Relaxed structures from a DFT study of the reaction SiH4* → SiH3* + H* on Mo(110) precovered with 10.7 O per nm²

They can include metastable forms and reference structures, such as a clean host or a free molecule. Learned potentials proposed many of the starting structures, and made any amorphous part.

A slab (Mo64O12), relaxed in rev-vdW-DF2 with the first 32 atoms held:
76
Lattice="10.9074 0 0 -3.6358 10.2836 0 0 0 25" pbc="T T F"
Mo 0 0 6
Mo 2.727 0 6
Mo 5.454 0 6
Mo 8.181 0 6
Mo -0.909 2.571 6
Mo 1.818 2.571 6
Mo 4.545 2.571 6
Mo 7.272 2.571 6
Mo -1.818 5.142 6
Mo 0.909 5.142 6
Mo 3.636 5.142 6
Mo 6.363 5.142 6
Mo -2.727 7.713 6
Mo 0 7.713 6
Mo 2.727 7.713 6
Mo 5.454 7.713 6
Mo 0.909 1.285 8.226
Mo 3.636 1.285 8.226
Mo 6.363 1.285 8.226
Mo 9.089 1.285 8.226
Mo 0 3.856 8.226
Mo 2.727 3.856 8.226
Mo 5.454 3.856 8.226
Mo 8.181 3.856 8.226
Mo -0.909 6.427 8.226
Mo 1.818 6.427 8.226
Mo 4.545 6.427 8.226
Mo 7.272 6.427 8.226
Mo -1.818 8.998 8.226
Mo 0.909 8.998 8.226
Mo 3.636 8.998 8.226
Mo 6.363 8.998 8.226
Mo 1.87 2.533 10.442
Mo -0.941 10.274 10.438
Mo 1.788 10.281 10.446
Mo 7.244 10.269 10.448
Mo 8.164 0.006 10.487
Mo -0.873 2.534 10.489
Mo 4.582 2.538 10.458
Mo 7.298 2.562 10.453
Mo -1.74 5.145 10.466
Mo 0.989 5.118 10.49
Mo 3.704 5.129 10.482
Mo 6.429 5.138 10.472
Mo -2.716 7.708 10.473
Mo 0.022 7.716 10.487
Mo 2.749 7.717 10.495
Mo 5.459 7.708 10.464
Mo 0.339 3.759 12.644
Mo 0.723 1.093 12.698
Mo 3.375 1.194 12.672
Mo 6.124 1.202 12.674
Mo 8.821 1.295 12.729
Mo 3.174 3.871 12.686
Mo 5.857 3.881 12.701
Mo 8.562 3.939 12.68
Mo 1.949 6.332 12.75
Mo -0.747 6.365 12.738
Mo 4.703 6.379 12.743
Mo 7.409 6.397 12.737
Mo -1.878 8.902 12.665
Mo 0.814 8.94 12.675
Mo 3.52 8.947 12.69
Mo 6.271 8.908 12.689
O 1.843 2.531 13.638
O 4.656 2.451 13.668
O 7.427 2.501 13.673
O 10.162 0.362 13.846
O 0.556 5.336 13.889
O 3.305 5.436 13.943
O 6.038 5.454 13.942
O 8.765 5.454 13.942
O -0.538 8.042 13.897
O 2.152 8.028 13.877
O 4.845 8.067 13.909
O 7.657 8.069 13.902
